Relaxed structures: Pm-3m CoGa(110) on P21/c La2Si2O7(011)

8 cells of CoGa(110) on 1 of La2Si2O7(011), with [001] along [100]; the film is strained by −1.6% and −4.4% in the plane and +2.5% along its normal. The learned potential PET-MAD placed the film on the substrate, for up to three pairs of terminations. DFT then relaxed up to 6 Å on each side of the interface, with the rest of the substrate held and the rest of the film rigid, and the same atoms of each slab alone.

The interface (48 Co, 48 Ga, 24 La, 84 O and 24 Si atoms), relaxed in r2SCAN+rVV10:
228
Lattice="5.4243 0 0 -0.0936 15.7818 0 0 0 48" pbc="T T F"
La 4.159 8.813 6.915
La 4.361 2.788 7.121
O 2.598 10.458 7.132
O 1.254 2.454 7.348
O -0.059 10.707 7.491
O 0.51 7.665 7.574
O 4.003 0.796 7.734
La 3.93 12.674 8.124
Si 1.398 10.665 8.225
O 2.923 4.249 8.319
O 0.158 4.462 8.391
O 3.037 7.548 8.439
Si 1.486 3.535 8.524
O 5.3 14.545 8.799
Si 1.482 7.847 8.865
O 1.75 12.05 8.957
Si 4.056 15.571 8.981
O 2.789 14.564 9.114
O 1.398 9.43 9.295
La 4.201 5.778 9.766
O 1.453 2.929 10.066
O 0.997 6.945 10.098
O 4.534 12.316 10.211
O 4.272 0.711 10.329
La 1.281 13.653 10.705
O 3.96 10.018 11.285
Si 1.524 3.777 11.453
O 2.748 4.847 11.451
O 3.736 7.356 11.538
Si 4.138 11.605 11.598
O 0.158 4.639 11.732
Si 4.211 0.273 11.88
O -0.082 15.005 12.23
Si 3.972 8.756 12.275
O 2.79 12.223 12.264
O 2.753 15.262 12.306
La 1.401 6.818 12.43
O -0.044 11.924 12.595
O 1.871 2.879 12.744
O 4.497 1.539 12.835
O 5.337 8.669 13.17
O 2.748 8.839 13.378
La 4.075 3.812 13.569
La 1.358 0.878 13.729
La 4.066 13.662 14.002
La 1.349 10.728 14.161
O 2.677 5.701 14.353
O 0.087 5.87 14.56
O 0.927 13.001 14.896
O 3.553 11.661 14.987
O 0.044 2.616 15.136
La 4.023 7.722 15.301
O 2.578 15.059 15.425
O 2.634 2.317 15.467
Si 1.452 5.784 15.456
O -0.011 15.317 15.501
Si 1.214 14.267 15.85
O 5.299 9.881 15.958
Si 1.278 2.92 16.149
O 1.738 7.153 16.256
Si 3.943 10.743 16.252
O 2.71 9.691 16.361
O 1.448 4.509 16.457
La 4.108 0.986 16.941
O 1.217 13.835 17.413
O 0.888 2.108 17.484
O 4.537 7.585 17.527
O 4.113 11.64 17.598
La 1.317 8.707 18.069
O 2.715 0.002 18.649
O 3.976 5.184 18.553
O 3.686 2.54 18.755
Si 1.388 14.732 18.759
Si 4.147 6.773 18.862
O 0.031 15.594 19.053
Si 4.117 11.208 19.161
O 2.79 7.377 19.544
O 5.342 10.158 19.51
Si 3.973 3.909 19.555
O 2.753 10.415 19.586
La 1.401 1.971 19.71
O 5.38 7.077 19.874
O 1.778 13.814 20.024
O 4.404 12.474 20.115
O 5.337 3.823 20.45
O 2.748 3.993 20.658
La 3.982 14.747 20.849
La 1.264 11.813 21.008
La 4.066 8.816 21.282
La 1.349 5.881 21.442
O 2.677 0.854 21.633
O 0.087 1.024 21.84
O 0.927 8.154 22.176
O 3.553 6.814 22.267
O -0.049 13.551 22.416
La 4.023 2.875 22.581
Si 1.449 0.941 22.719
O 2.578 10.213 22.705
O -0.006 10.47 22.745
O 2.537 13.259 22.758
Si 1.212 9.423 23.124
O 5.281 5.093 23.324
Si 1.188 13.872 23.43
O 1.721 2.332 23.475
O 2.711 4.838 23.612
Si 3.902 5.942 23.581
O 1.351 15.47 23.741
La 4.065 11.856 24.261
O 1.13 8.985 24.682
O 4.521 2.537 24.783
O 0.801 13.133 24.803
O 3.943 6.827 24.975
La 1.171 3.879 25.227
O 2.571 10.895 25.872
Si 1.282 9.913 26.023
O 3.565 13.516 25.979
O 3.649 0.389 26.181
Si 4.075 1.999 26.217
O 0.055 10.959 26.222
O 2.335 5.477 26.535
Si 3.796 6.115 26.46
O 5.095 5.191 26.613
O 2.691 2.637 26.747
La 1.464 12.733 26.936
Si 4.039 14.757 26.86
O 5.329 2.176 27.206
O 1.393 8.937 27.294
O 0.168 14.813 27.285
La 0.994 6.886 27.743
La 1.619 0.91 27.845
O 3.865 7.12 27.789
O 3.053 14.672 28.192
Ga 3.619 6.969 29.811
Ga 3.449 14.795 30.11
Ga 3.536 3.013 30.392
Ga 0.786 10.838 30.447
Ga 3.497 10.881 30.406
Ga 0.83 3.046 30.516
Ga 0.735 14.823 30.579
Co 2.209 1.03 30.814
Co 4.87 1.018 30.803
Co 2.242 5.044 30.76
Co 4.851 5.008 30.779
Ga 0.81 6.951 30.765
Co 2.211 8.867 30.776
Co 4.835 8.891 30.8
Co 2.109 12.829 30.813
Co 4.835 12.844 30.806
Ga 0.833 1.034 32.736
Ga 3.552 1.026 32.743
Ga 0.825 4.972 32.714
Ga 3.532 4.991 32.719
Ga 0.802 8.922 32.727
Ga 3.508 8.902 32.727
Ga 0.767 12.854 32.747
Ga 3.48 12.864 32.725
Co 2.188 3.01 32.764
Co 4.893 3.008 32.756
Co 2.171 6.947 32.834
Co 4.867 6.946 32.83
Co 2.143 10.879 32.757
Co 4.849 10.883 32.757
Co 2.117 14.834 32.757
Co 4.82 14.834 32.768
Co 2.195 1.03 34.805
Co 4.909 1.029 34.807
Ga 0.828 3.002 34.771
Ga 3.542 3.004 34.772
Co 2.173 4.971 34.806
Co 4.888 4.971 34.803
Ga 0.806 6.948 34.795
Ga 3.519 6.947 34.811
Co 2.15 8.925 34.809
Co 4.864 8.925 34.807
Ga 0.783 10.894 34.772
Ga 3.495 10.892 34.769
Co 2.128 12.864 34.806
Co 4.836 12.866 34.806
Ga 0.76 14.837 34.767
Ga 3.468 14.838 34.777
Co 2.186 3.003 36.828
Co 4.898 3.003 36.828
Co 2.162 6.949 36.828
Co 4.875 6.949 36.828
Co 2.139 10.894 36.828
Co 4.851 10.894 36.828
Co 2.116 14.84 36.828
Co 4.828 14.84 36.828
Ga 0.841 1.031 36.855
Ga 3.553 1.031 36.855
Ga 0.817 4.976 36.855
Ga 3.529 4.976 36.855
Ga 0.794 8.921 36.855
Ga 3.506 8.921 36.855
Ga 0.771 12.867 36.855
Ga 3.483 12.867 36.855
Co 2.197 1.028 38.856
Co 4.909 1.028 38.856
Ga 0.829 3.001 38.886
Ga 3.541 3.001 38.886
Co 2.173 4.974 38.856
Co 4.886 4.974 38.856
Ga 0.805 6.947 38.886
Ga 3.517 6.947 38.886
Co 2.15 8.919 38.856
Co 4.862 8.919 38.856
Ga 0.782 10.892 38.886
Ga 3.494 10.892 38.886
Co 2.127 12.865 38.856
Co 4.839 12.865 38.856
Ga 0.758 14.838 38.886
Ga 3.47 14.838 38.886
Co 2.185 3.004 40.811
Co 4.897 3.004 40.811
Co 2.162 6.949 40.811
Co 4.874 6.949 40.811
Co 2.138 10.894 40.811
Co 4.851 10.894 40.811
Co 2.115 14.84 40.811
Co 4.827 14.84 40.811
Ga 0.84 1.032 41.152
Ga 3.552 1.032 41.152
Ga 0.817 4.977 41.152
Ga 3.529 4.977 41.152
Ga 0.793 8.923 41.152
Ga 3.505 8.923 41.152
Ga 0.77 12.868 41.152
Ga 3.482 12.868 41.152

The strained slab of Pm-3m CoGa(110) alone (48 Co and 48 Ga atoms), relaxed in r2SCAN+rVV10:
96
Lattice="5.4243 0 0 -0.0936 15.7818 0 0 0 24" pbc="T T F"
Ga 0.834 3.019 6.637
Ga 3.546 3.019 6.637
Ga 0.811 6.964 6.638
Ga 3.523 6.965 6.638
Ga 0.788 10.91 6.637
Ga 3.5 10.91 6.638
Ga 0.764 14.855 6.637
Ga 3.476 14.855 6.637
Co 2.202 1.046 6.993
Co 4.914 1.046 6.993
Co 2.179 4.992 6.994
Co 4.891 4.992 6.994
Co 2.155 8.937 6.993
Co 4.868 8.937 6.993
Co 2.132 12.883 6.993
Co 4.844 12.883 6.993
Ga 0.846 1.046 8.922
Ga 3.558 1.045 8.922
Co 2.191 3.018 8.946
Co 4.903 3.018 8.946
Ga 0.823 4.991 8.922
Ga 3.535 4.991 8.922
Co 2.167 6.964 8.946
Co 4.88 6.964 8.946
Ga 0.799 8.937 8.922
Ga 3.511 8.936 8.922
Co 2.144 10.909 8.946
Co 4.856 10.909 8.946
Ga 0.776 12.882 8.922
Ga 3.488 12.882 8.922
Co 2.12 14.855 8.946
Co 4.833 14.854 8.946
Co 2.203 1.046 10.986
Co 4.915 1.046 10.986
Ga 0.835 3.018 10.957
Ga 3.547 3.018 10.957
Co 2.179 4.991 10.986
Co 4.891 4.991 10.986
Ga 0.811 6.964 10.957
Ga 3.523 6.964 10.957
Co 2.156 8.937 10.986
Co 4.868 8.937 10.986
Ga 0.788 10.909 10.957
Ga 3.5 10.909 10.957
Co 2.132 12.882 10.986
Co 4.844 12.882 10.986
Ga 0.764 14.855 10.957
Ga 3.477 14.855 10.957
Ga 0.846 1.046 13.031
Ga 3.558 1.046 13.031
Co 2.191 3.019 13.004
Co 4.904 3.019 13.004
Ga 0.823 4.991 13.031
Ga 3.535 4.991 13.031
Co 2.168 6.964 13.004
Co 4.88 6.964 13.004
Ga 0.799 8.937 13.031
Ga 3.511 8.937 13.031
Co 2.145 10.909 13.004
Co 4.857 10.909 13.004
Ga 0.776 12.882 13.031
Ga 3.488 12.882 13.031
Co 2.121 14.855 13.004
Co 4.833 14.855 13.004
Co 2.202 1.044 15.033
Co 4.914 1.044 15.033
Co 2.179 4.989 15.033
Co 4.891 4.989 15.033
Co 2.155 8.935 15.033
Co 4.868 8.935 15.033
Co 2.132 12.88 15.033
Co 4.844 12.88 15.033
Ga 0.834 3.017 15.062
Ga 3.546 3.017 15.062
Ga 0.811 6.962 15.062
Ga 3.523 6.962 15.062
Ga 0.787 10.907 15.062
Ga 3.499 10.907 15.062
Ga 0.764 14.853 15.062
Ga 3.476 14.853 15.062
Co 2.191 3.019 16.988
Co 4.903 3.019 16.988
Co 2.167 6.964 16.988
Co 4.879 6.964 16.988
Co 2.144 10.91 16.988
Co 4.856 10.91 16.988
Co 2.12 14.855 16.988
Co 4.833 14.855 16.988
Ga 0.846 1.047 17.329
Ga 3.558 1.047 17.329
Ga 0.822 4.993 17.329
Ga 3.534 4.993 17.329
Ga 0.799 8.938 17.329
Ga 3.511 8.938 17.329
Ga 0.775 12.883 17.329
Ga 3.487 12.883 17.329
